Relaxed structures from a DFT study of interstitial O in amorphous In-Ga-Zn oxide (In:Ga:Zn = 2:3:1)

They can include metastable forms and reference structures, such as a clean host or a free molecule. Learned potentials proposed many of the starting structures, and made any amorphous part.

A periodic cell (Ga36In24O103Zn12, charge -2), relaxed in HSE06:
175
Lattice="12.9451 0 0 0 12.9451 0 0 0 12.9451" pbc="T T T"
Ga 3.486 9.216 -0.001
In 12.932 3.48 0.223
In 2.834 5.712 0.23
O 10.293 9.186 0.317
O 0.19 1.302 0.41
O 5.733 0.186 0.463
O 11.958 5.315 0.488
O 7.186 3.51 0.633
O 0.747 11.618 0.627
In 7.818 0.234 0.653
Ga 12.737 6.951 0.723
O 6.464 6.474 0.838
O 9.408 1.766 0.9
O 1.795 4.016 1.01
Zn 5.484 3.673 1.362
O 0.083 9.241 1.407
O 6.902 9.319 1.386
O 1.478 6.911 1.54
In 1.769 0.554 1.567
In 8.08 7.599 1.565
O 4.147 5.043 1.732
In 11.245 1.093 1.769
O 3.153 9.431 1.837
O 4.194 2.38 1.896
O 8.895 5.441 1.877
Ga 8.203 2.743 1.966
Ga 10.897 8.931 2.041
O 8.533 11.758 1.994
O 11.847 3.062 2.077
O 11.603 7.218 2.196
Ga 12.914 11.071 2.3
Ga 2.862 3.547 2.45
In 10.907 5.123 2.362
In 5.229 0.644 2.469
O 7.195 1.306 2.458
Ga 1.533 8.665 2.558
Ga 7.219 10.625 2.628
O 11.155 10.665 2.603
Zn 5.42 6.105 2.799
O 3.224 12.593 2.767
O 9.316 8.47 2.928
Ga 3.86 10.798 2.919
O 5.587 11.452 2.878
O 12.838 12.891 2.855
O 1.84 2.024 3.194
Zn 0.901 5.907 3.338
O 6.34 4.223 3.45
O 8.953 3.435 3.496
O 1.137 10.296 3.471
O 10.328 0.794 3.612
Ga 8.111 5.163 3.635
Zn 0.085 2.989 3.695
O 7.142 6.783 3.679
In 9.738 11.752 3.745
O 2.282 4.657 3.855
O 12.294 4.855 3.939
O 1.068 7.67 4.076
O 8.151 10.503 4.263
O 4.904 1.5 4.495
O 9.688 5.907 4.522
O 4.499 6.638 4.471
Ga 9.484 7.758 4.604
O 3.464 10.277 4.576
Ga 12.573 12.921 4.746
In 2.839 0.718 4.769
Ga 5.572 3.266 4.802
In 9.249 1.966 4.956
O 12.694 1.751 5.185
Ga 3.301 5.461 5.165
O 11.006 8.616 5.163
Ga 1.713 10.437 5.299
O 11.227 11.806 5.28
Ga 12.777 8.024 5.392
O 1.298 12.31 5.385
O 8.016 0.425 5.459
O 5.86 9.341 5.639
In 6.104 7.235 5.651
O 4.277 4.05 5.832
In 11.235 5.041 5.862
Ga 7.552 10.038 5.921
O 8.249 8.116 5.98
O 6.778 2.788 6.124
O 4.127 12.35 6.145
In 5.967 0.634 6.167
O 10.117 3.32 6.207
O 0.263 9.637 6.157
Ga 4.423 10.389 6.244
O 12.533 6.592 6.481
O 2.41 1.868 6.588
O 2.393 6.222 6.561
In 11.258 10.24 6.635
Ga 0.6 2.319 6.731
O 0.12 4.07 6.708
O 7.294 5.582 6.71
O 6.714 11.581 6.653
O 2.77 9.531 6.762
O 9.107 10.673 7.094
Ga 8.436 12.537 7.113
O 9.934 0.645 7.375
Ga 8.47 6.808 7.424
Ga 6.785 3.995 7.539
Ga 0.973 5.499 7.534
O 10.137 6.101 7.543
Zn 3.376 7.573 7.498
Zn 3.62 3.354 7.61
O 5.277 7.423 7.598
Zn 3.195 0.338 7.705
O 4.901 1.381 7.885
In 9.978 2.602 8.129
O 0.003 1.438 8.213
O 11.044 8.799 8.303
O 4.679 10.279 8.283
O 5.237 4.237 8.535
O 11.931 11.375 8.502
Zn 5.957 11.64 8.51
O 7.361 0.197 8.572
O 2.157 4.359 8.64
Ga 11.416 6.931 8.595
O 8.059 3.233 8.718
O 7.936 7.89 8.772
In 2.552 10.026 8.792
O 2.279 12.042 8.799
Zn 0.494 12.588 8.81
O 0.228 6.463 8.973
Zn 10.619 12.741 8.983
O 11.281 3.942 9.106
In 9.013 9.639 9.067
In 5.896 8.627 9.17
O 3.106 8.081 9.389
O 0.671 9.352 9.575
O 7.123 10.403 9.555
Ga 5.03 1.406 9.721
Ga 11.917 9.93 9.723
O 3.253 1.782 9.874
O 10.566 1.443 9.957
In 12.459 2.394 9.998
O 9.595 11.551 10.097
Ga 5.268 4.418 10.363
O 10.742 6.435 10.419
Ga 7.812 2.728 10.499
Ga 2.169 4.429 10.455
In 1.347 7.597 10.459
In 7.666 12.338 10.463
O 5.384 12.724 10.554
O 5.983 2.703 10.66
Ga 10.594 4.624 10.682
O 10.344 9.222 10.678
O 0.494 0.429 10.755
Ga 2.118 1.319 11.175
O 1.191 2.999 11.194
O 8.898 4.056 11.226
O 6.354 5.612 11.208
O 6.12 8.519 11.264
O 3.763 4.549 11.355
O 8.185 1.188 11.46
O 1.497 5.831 11.511
O 12.238 10.849 11.507
O 11.417 3.242 11.736
Ga 10.481 7.761 11.823
Zn 10.103 1.653 11.908
O 1.949 9.185 11.98
O 12.451 7.929 12.101
In 10.032 10.908 12.15
Ga 5.679 7.034 12.192
Ga 4.548 12.45 12.228
O 7.926 11.391 12.317
Ga 12.71 12.617 12.295
Zn 6.527 9.983 12.508
O 4.59 10.622 12.522
O 2.923 0.403 12.554
O 8.988 7.01 12.61
Ga 0.322 9.716 12.572
In 7.957 5.215 12.7
O 3.972 7.439 12.722
O 10.909 12.814 12.801
